Relaxed structures from a DFT study of cyclo[CCHCHCHCH] adsorbed on Ni/Si-terminated NiSi(111) precovered with 13.0 Si per nm²

They can include metastable forms and reference structures, such as a clean host or a free molecule. Learned potentials proposed many of the starting structures, and made any amorphous part.

A slab (C5H4Ni42Si63), relaxed in rev-vdW-DF2 with the first 51 atoms held:
114
Lattice="12.2077 0 0 -3.6401 9.4845 0 0 0 27.5" pbc="T T F"
Si 10.925 0.632 6
Si 5.643 3.794 6
Si 0.36 6.955 6
Ni 10.224 2.833 6.214
Ni 4.942 5.995 6.214
Ni -0.341 9.156 6.214
Si 5.426 0.475 6.349
Si 0.144 3.637 6.349
Si 7.069 6.798 6.349
Si 1.746 1.488 6.425
Si 8.671 4.65 6.425
Si 3.389 7.811 6.425
Ni 3.874 2.291 6.56
Ni -1.409 5.453 6.56
Ni 5.516 8.614 6.56
Si 8.455 1.331 6.774
Si 3.172 4.492 6.774
Si -2.11 7.654 6.774
Ni 6.365 2.25 7.511
Ni 1.083 5.412 7.511
Ni 8.008 8.573 7.511
Ni -0.119 1.743 7.78
Ni 6.806 4.905 7.78
Ni 1.523 8.066 7.78
Si 9.998 2.662 8.517
Si 4.716 5.824 8.517
Si -0.567 8.985 8.517
Ni 2.372 1.702 8.731
Ni 9.297 4.863 8.731
Ni 4.015 8.025 8.731
Si 6.102 0.357 8.942
Si 4.499 2.505 8.866
Si 0.82 3.518 8.942
Si -0.783 5.667 8.866
Si 7.745 6.68 8.942
Si 6.142 8.828 8.866
Ni 8.229 1.16 9.077
Ni 2.947 4.321 9.077
Ni -2.336 7.483 9.077
Si 0.603 0.2 9.291
Si 7.528 3.361 9.291
Si 2.246 6.522 9.291
Ni 10.721 1.119 10.028
Ni 5.438 4.28 10.028
Ni 0.156 7.441 10.028
Ni 4.236 0.612 10.296
Ni -1.046 3.773 10.296
Ni 5.879 6.934 10.296
Si 2.147 1.531 11.033
Si 9.072 4.692 11.033
Si 3.789 7.854 11.033
Ni 6.702 0.566 11.223
Ni 1.396 3.731 11.287
Ni 8.337 6.903 11.256
Si 8.835 1.352 11.355
Si 3.552 4.507 11.355
Si -1.723 7.663 11.361
Si 5.195 2.384 11.501
Si -0.111 5.549 11.491
Si 6.801 8.708 11.481
Ni -3.28 9.482 11.612
Ni 7.302 3.18 11.653
Ni 2.015 6.329 11.652
Si 1.334 8.544 11.745
Si -0.316 2.223 11.811
Si 6.627 5.393 11.76
Ni 9.768 3.104 12.54
Ni 4.512 6.289 12.523
Ni -0.785 9.437 12.533
Ni 3.305 2.61 12.783
Ni -1.988 5.784 12.794
Ni 4.933 8.947 12.79
Si 6.527 0.301 13.582
Si 8.197 6.594 13.643
Si 1.289 3.377 13.693
Si 1.017 0.22 13.879
Si 9.445 1.186 13.943
Si 4.254 4.333 13.861
Ni 0.494 5.63 13.946
Si -1.052 7.5 13.919
Ni 7.386 8.826 13.931
Ni 6.404 5.097 13.99
Si 2.76 6.503 13.99
Ni 1.119 8.195 13.97
Ni -0.559 1.911 14.09
Ni 5.811 2.476 14.094
Si 8.067 3.421 14.082
Si 3.944 1.008 14.293
Si -1.395 4.181 14.32
Si 5.516 7.344 14.334
Si 2.511 8.47 15.754
Si 1.165 4.631 15.946
Si 7.548 5.524 15.947
Si 8.124 7.861 15.917
Si 0.698 2.26 15.994
Si 5.637 3.987 16.018
Si 3.496 5.106 16.028
Si 10.914 0.722 16.111
Si 6.304 1.452 16.138
Si 0.451 7.035 16.063
Si -1.714 8.172 16.133
Si 8.701 1.791 16.168
Si 9.378 4.059 16.227
Si 2.653 0.928 16.285
Si 4.404 7.255 16.485
C 5.205 1.139 17.636
H 3.606 2.632 17.721
C 3.76 1.537 17.782
C 5.518 0.355 18.729
H 2.844 9.365 18.909
C 3.335 0.944 19.074
H 2.339 1.064 19.5
C 4.375 0.235 19.602
H 0.718 9.152 20.532

A slab (C5H4Ni42Si63), relaxed in rev-vdW-DF2 with the first 51 atoms held:
114
Lattice="12.2077 0 0 -3.6401 9.4845 0 0 0 27.5" pbc="T T F"
Si 10.925 0.632 6
Si 5.643 3.794 6
Si 0.36 6.955 6
Ni 10.224 2.833 6.214
Ni 4.942 5.995 6.214
Ni -0.341 9.156 6.214
Si 5.426 0.475 6.349
Si 0.144 3.637 6.349
Si 7.069 6.798 6.349
Si 1.746 1.488 6.425
Si 8.671 4.65 6.425
Si 3.389 7.811 6.425
Ni 3.874 2.291 6.56
Ni -1.409 5.453 6.56
Ni 5.516 8.614 6.56
Si 8.455 1.331 6.774
Si 3.172 4.492 6.774
Si -2.11 7.654 6.774
Ni 6.365 2.25 7.511
Ni 1.083 5.412 7.511
Ni 8.008 8.573 7.511
Ni -0.119 1.743 7.78
Ni 6.806 4.905 7.78
Ni 1.523 8.066 7.78
Si 9.998 2.662 8.517
Si 4.716 5.824 8.517
Si -0.567 8.985 8.517
Ni 2.372 1.702 8.731
Ni 9.297 4.863 8.731
Ni 4.015 8.025 8.731
Si 6.102 0.357 8.942
Si 4.499 2.505 8.866
Si 0.82 3.518 8.942
Si -0.783 5.667 8.866
Si 7.745 6.68 8.942
Si 6.142 8.828 8.866
Ni 8.229 1.16 9.077
Ni 2.947 4.321 9.077
Ni -2.336 7.483 9.077
Si 0.603 0.2 9.291
Si 7.528 3.361 9.291
Si 2.246 6.522 9.291
Ni 10.721 1.119 10.028
Ni 5.438 4.28 10.028
Ni 0.156 7.441 10.028
Ni 4.236 0.612 10.296
Ni -1.046 3.773 10.296
Ni 5.879 6.934 10.296
Si 2.147 1.531 11.033
Si 9.072 4.692 11.033
Si 3.789 7.854 11.033
Ni 6.687 0.576 11.266
Si 8.838 1.344 11.349
Ni 1.412 3.737 11.271
Ni 8.334 6.893 11.28
Si 3.551 4.516 11.352
Si -1.722 7.662 11.352
Si 5.16 2.386 11.472
Si -0.091 5.544 11.487
Si 6.829 8.71 11.481
Ni 0.382 0.005 11.64
Ni 7.289 3.156 11.616
Ni 2.022 6.34 11.648
Si -0.319 2.228 11.818
Si 6.622 5.383 11.798
Si 1.331 8.552 11.773
Ni 9.78 3.121 12.533
Ni 4.511 6.278 12.515
Ni -0.787 9.44 12.52
Ni 3.292 2.617 12.781
Ni -1.975 5.772 12.777
Ni 4.94 8.929 12.774
Si 1.264 3.398 13.631
Si 6.554 0.237 13.656
Si 8.228 6.514 13.682
Si 9.516 1.168 13.859
Ni 5.717 2.482 13.92
Si 7.939 3.332 13.885
Si 4.209 4.364 13.878
Ni 0.505 5.692 13.923
Si -1.097 7.53 13.891
Ni 7.444 8.8 13.935
Si 1.089 0.353 13.977
Si 2.789 6.628 14.031
Ni 1.071 8.259 14.009
Ni -0.565 1.984 14.113
Ni 6.407 5.043 14.071
Si 3.84 1.032 14.347
Si -1.415 4.21 14.344
Si 5.559 7.336 14.305
Si 6.363 1.469 15.915
Si 1.194 4.627 15.861
Si 8.117 7.716 15.904
Si 2.255 8.603 15.938
Si 10.828 0.557 15.978
Si 8.703 1.801 16.021
Si 7.599 5.394 16.027
Si 0.401 6.986 16.038
Si 2.191 0.925 16.099
Si 5.639 3.856 16.078
Si 3.515 4.997 16.085
Si -1.762 8.084 16.127
Si 4.171 7.257 16.247
Si 0.294 2.425 16.363
Si 9.505 3.999 16.373
C -1.517 4.041 17.814
C -0.591 2.885 18.103
H 11.127 1.951 18.416
C -1.028 5.125 18.509
H -1.452 6.13 18.491
C 0.41 3.427 19.042
C 0.152 4.753 19.253
H 1.211 2.838 19.487
H 0.73 5.428 19.883

A slab (C5H4Ni42Si63), relaxed in rev-vdW-DF2 with the first 51 atoms held:
114
Lattice="12.2077 0 0 -3.6401 9.4845 0 0 0 27.5" pbc="T T F"
Si 10.925 0.632 6
Si 5.643 3.794 6
Si 0.36 6.955 6
Ni 10.224 2.833 6.214
Ni 4.942 5.995 6.214
Ni -0.341 9.156 6.214
Si 5.426 0.475 6.349
Si 0.144 3.637 6.349
Si 7.069 6.798 6.349
Si 1.746 1.488 6.425
Si 8.671 4.65 6.425
Si 3.389 7.811 6.425
Ni 3.874 2.291 6.56
Ni -1.409 5.453 6.56
Ni 5.516 8.614 6.56
Si 8.455 1.331 6.774
Si 3.172 4.492 6.774
Si -2.11 7.654 6.774
Ni 6.365 2.25 7.511
Ni 1.083 5.412 7.511
Ni 8.008 8.573 7.511
Ni -0.119 1.743 7.78
Ni 6.806 4.905 7.78
Ni 1.523 8.066 7.78
Si 9.998 2.662 8.517
Si 4.716 5.824 8.517
Si -0.567 8.985 8.517
Ni 2.372 1.702 8.731
Ni 9.297 4.863 8.731
Ni 4.015 8.025 8.731
Si 6.102 0.357 8.942
Si 4.499 2.505 8.866
Si 0.82 3.518 8.942
Si -0.783 5.667 8.866
Si 7.745 6.68 8.942
Si 6.142 8.828 8.866
Ni 8.229 1.16 9.077
Ni 2.947 4.321 9.077
Ni -2.336 7.483 9.077
Si 0.603 0.2 9.291
Si 7.528 3.361 9.291
Si 2.246 6.522 9.291
Ni 10.721 1.119 10.028
Ni 5.438 4.28 10.028
Ni 0.156 7.441 10.028
Ni 4.236 0.612 10.296
Ni -1.046 3.773 10.296
Ni 5.879 6.934 10.296
Si 2.147 1.531 11.033
Si 9.072 4.692 11.033
Si 3.789 7.854 11.033
Ni 6.696 0.575 11.265
Ni 1.411 3.734 11.275
Ni 8.33 6.9 11.268
Si 8.833 1.354 11.351
Si 3.564 4.501 11.354
Si -1.727 7.669 11.351
Si 5.193 2.384 11.483
Si -0.099 5.55 11.478
Si 6.806 8.709 11.473
Ni 7.305 3.18 11.648
Ni 2.026 6.327 11.635
Ni -3.273 9.482 11.624
Si -0.302 2.224 11.789
Si 6.612 5.391 11.777
Si 1.322 8.549 11.818
Ni 9.793 3.118 12.516
Ni 4.496 6.279 12.526
Ni -0.784 9.443 12.535
Ni 3.311 2.612 12.776
Ni -1.987 5.771 12.773
Ni 4.938 8.937 12.782
Si 6.546 0.234 13.616
Si 1.302 3.355 13.669
Si 8.198 6.563 13.659
Si 1.028 0.187 13.901
Si 9.49 1.202 13.876
Ni 5.792 2.539 13.916
Si 4.18 4.37 13.903
Ni 0.516 5.637 13.918
Si -1.053 7.494 13.87
Ni 7.367 8.809 13.923
Si 8.074 3.471 14.033
Ni 6.352 5.101 14.018
Si 2.723 6.672 13.97
Ni -0.527 1.887 14.052
Ni 1.078 8.308 14.116
Si 3.887 1.048 14.34
Si -1.366 4.178 14.302
Si 5.481 7.359 14.356
Si 6.505 1.46 15.826
Si 1.181 4.557 15.895
Si 7.544 5.446 15.944
Si 8.031 7.793 15.912
Si 0.659 2.238 16.003
Si 5.688 3.822 16.042
Si 0.285 6.876 15.982
Si 10.929 0.69 16.07
Si 8.816 1.842 16.088
Si 3.512 4.916 16.144
Si 3.803 7.249 16.095
Si -1.835 8.111 16.062
Si 9.463 4.101 16.25
Si 2.564 0.85 16.326
Si 1.915 8.774 16.375
H 4.229 1.968 17.793
C 3.697 1.011 17.926
C 0.889 9.241 17.887
C 0.474 8.463 18.948
C 2.859 0.881 19.133
H 0.824 7.451 19.158
H 2.153 1.638 19.472
C -0.534 9.151 19.713
H -1.022 8.755 20.603

A slab (C5H4Ni42Si63), relaxed in rev-vdW-DF2 with the first 51 atoms held:
114
Lattice="12.2077 0 0 -3.6401 9.4845 0 0 0 27.5" pbc="T T F"
Si 10.925 0.632 6
Si 5.643 3.794 6
Si 0.36 6.955 6
Ni 10.224 2.833 6.214
Ni 4.942 5.995 6.214
Ni -0.341 9.156 6.214
Si 5.426 0.475 6.349
Si 0.144 3.637 6.349
Si 7.069 6.798 6.349
Si 1.746 1.488 6.425
Si 8.671 4.65 6.425
Si 3.389 7.811 6.425
Ni 3.874 2.291 6.56
Ni -1.409 5.453 6.56
Ni 5.516 8.614 6.56
Si 8.455 1.331 6.774
Si 3.172 4.492 6.774
Si -2.11 7.654 6.774
Ni 6.365 2.25 7.511
Ni 1.083 5.412 7.511
Ni 8.008 8.573 7.511
Ni -0.119 1.743 7.78
Ni 6.806 4.905 7.78
Ni 1.523 8.066 7.78
Si 9.998 2.662 8.517
Si 4.716 5.824 8.517
Si -0.567 8.985 8.517
Ni 2.372 1.702 8.731
Ni 9.297 4.863 8.731
Ni 4.015 8.025 8.731
Si 6.102 0.357 8.942
Si 4.499 2.505 8.866
Si 0.82 3.518 8.942
Si -0.783 5.667 8.866
Si 7.745 6.68 8.942
Si 6.142 8.828 8.866
Ni 8.229 1.16 9.077
Ni 2.947 4.321 9.077
Ni -2.336 7.483 9.077
Si 0.603 0.2 9.291
Si 7.528 3.361 9.291
Si 2.246 6.522 9.291
Ni 10.721 1.119 10.028
Ni 5.438 4.28 10.028
Ni 0.156 7.441 10.028
Ni 4.236 0.612 10.296
Ni -1.046 3.773 10.296
Ni 5.879 6.934 10.296
Si 2.147 1.531 11.033
Si 9.072 4.692 11.033
Si 3.789 7.854 11.033
Ni 6.693 0.568 11.27
Ni 1.402 3.731 11.282
Si 3.555 4.504 11.342
Ni 8.324 6.901 11.268
Si -1.731 7.654 11.35
Si 8.828 1.353 11.357
Si 5.194 2.384 11.472
Si -0.094 5.547 11.486
Si 6.787 8.711 11.487
Ni 7.306 3.181 11.634
Ni 2.026 6.321 11.637
Ni -3.281 9.477 11.62
Si -0.309 2.221 11.804
Si 6.62 5.388 11.77
Si 1.344 8.538 11.792
Ni 9.785 3.117 12.529
Ni 4.509 6.273 12.51
Ni -0.778 9.425 12.512
Ni 3.301 2.614 12.755
Ni -1.978 5.763 12.777
Ni 4.909 8.954 12.814
Si 1.304 3.373 13.692
Si 8.205 6.567 13.658
Si 6.552 0.229 13.771
Si 1.031 0.183 13.876
Si 9.491 1.203 13.9
Ni 5.791 2.52 13.899
Si 4.208 4.348 13.866
Si -1.02 7.473 13.863
Ni 7.373 8.811 13.923
Ni 6.376 5.083 14.015
Ni 0.543 5.639 13.971
Si 2.81 6.569 14.048
Ni -0.515 1.888 14.082
Si 8.072 3.429 14.051
Ni 1.128 8.235 14.073
Si 3.952 1.015 14.238
Si -1.368 4.175 14.313
Si 5.502 7.338 14.322
Si 6.486 1.592 15.893
Si 7.586 5.455 15.935
Si 8.058 7.81 15.911
Si 0.733 2.231 16.011
Si 1.172 4.573 15.956
Si -1.809 8.191 16.001
Si 10.942 0.703 16.093
Si 8.814 1.881 16.113
Si 5.667 3.908 16.061
Si 3.507 4.963 16.099
Si 0.277 6.894 16.066
Si 2.151 8.449 16.14
Si 2.711 0.899 16.238
Si 9.512 4.128 16.305
Si 4.145 7.217 16.299
C 5.431 0.387 17.35
C 3.999 0.841 17.705
H -0.061 9.442 18.244
C 6.253 0.937 18.389
H 7.301 0.684 18.551
C 4.202 1.89 18.737
C 5.513 1.879 19.152
H 3.399 2.499 19.151
H 5.934 2.497 19.945

A slab (C5H4Ni42Si63), relaxed in rev-vdW-DF2 with the first 51 atoms held:
114
Lattice="12.2077 0 0 -3.6401 9.4845 0 0 0 27.5" pbc="T T F"
Si 10.925 0.632 6
Si 5.643 3.794 6
Si 0.36 6.955 6
Ni 10.224 2.833 6.214
Ni 4.942 5.995 6.214
Ni -0.341 9.156 6.214
Si 5.426 0.475 6.349
Si 0.144 3.637 6.349
Si 7.069 6.798 6.349
Si 1.746 1.488 6.425
Si 8.671 4.65 6.425
Si 3.389 7.811 6.425
Ni 3.874 2.291 6.56
Ni -1.409 5.453 6.56
Ni 5.516 8.614 6.56
Si 8.455 1.331 6.774
Si 3.172 4.492 6.774
Si -2.11 7.654 6.774
Ni 6.365 2.25 7.511
Ni 1.083 5.412 7.511
Ni 8.008 8.573 7.511
Ni -0.119 1.743 7.78
Ni 6.806 4.905 7.78
Ni 1.523 8.066 7.78
Si 9.998 2.662 8.517
Si 4.716 5.824 8.517
Si -0.567 8.985 8.517
Ni 2.372 1.702 8.731
Ni 9.297 4.863 8.731
Ni 4.015 8.025 8.731
Si 6.102 0.357 8.942
Si 4.499 2.505 8.866
Si 0.82 3.518 8.942
Si -0.783 5.667 8.866
Si 7.745 6.68 8.942
Si 6.142 8.828 8.866
Ni 8.229 1.16 9.077
Ni 2.947 4.321 9.077
Ni -2.336 7.483 9.077
Si 0.603 0.2 9.291
Si 7.528 3.361 9.291
Si 2.246 6.522 9.291
Ni 10.721 1.119 10.028
Ni 5.438 4.28 10.028
Ni 0.156 7.441 10.028
Ni 4.236 0.612 10.296
Ni -1.046 3.773 10.296
Ni 5.879 6.934 10.296
Si 2.147 1.531 11.033
Si 9.072 4.692 11.033
Si 3.789 7.854 11.033
Ni 6.676 0.57 11.315
Ni 1.41 3.737 11.263
Si 3.557 4.488 11.348
Ni 8.326 6.899 11.276
Si -1.729 7.657 11.342
Si 8.827 1.339 11.351
Si 5.173 2.38 11.488
Si -0.09 5.547 11.481
Si 6.804 8.711 11.488
Ni 0.369 0.008 11.647
Ni 7.294 3.159 11.63
Ni 2.028 6.326 11.639
Si -0.303 2.23 11.759
Si 6.622 5.38 11.768
Si 1.341 8.541 11.814
Ni 9.798 3.129 12.503
Ni 4.508 6.247 12.499
Ni -0.784 9.412 12.506
Ni 3.284 2.603 12.775
Ni -1.97 5.769 12.762
Ni 4.921 8.933 12.813
Si 1.262 3.39 13.656
Si 8.22 6.558 13.665
Si 6.583 0.211 13.848
Si 9.492 1.2 13.848
Si 1.06 0.257 13.946
Ni 5.755 2.476 13.944
Si 8.02 3.39 13.925
Si 4.198 4.329 13.903
Si -1.076 7.489 13.898
Ni -0.573 1.932 13.992
Ni 6.385 5.051 14.013
Ni 0.529 5.656 13.957
Si 2.751 6.561 13.988
Ni 7.418 8.819 13.956
Ni 1.076 8.268 14.092
Si 3.917 1.012 14.282
Si -1.412 4.204 14.328
Si 5.566 7.312 14.289
Si 1.173 4.605 15.944
Si 7.712 5.385 15.887
Si 8.009 7.75 15.947
Si 10.866 0.704 16.04
Si 2.277 0.784 15.972
Si 6.577 1.654 15.966
Si 8.855 2.058 16.011
Si 0.509 2.319 15.985
Si 5.735 3.917 16.06
Si 0.315 6.88 16.102
Si 4.019 7.111 16.074
Si -1.83 7.983 16.117
Si 2.13 8.45 16.135
Si 3.536 4.842 16.156
Si 9.719 4.217 16.494
C 5.868 0.48 17.331
H 3.804 1.37 17.743
C 4.751 1.014 18.145
H 4.284 9.314 18.1
C 6.942 0.237 18.338
C 5.129 1.071 19.456
C 6.483 0.585 19.575
H 4.517 1.444 20.276
H 7.047 0.511 20.503
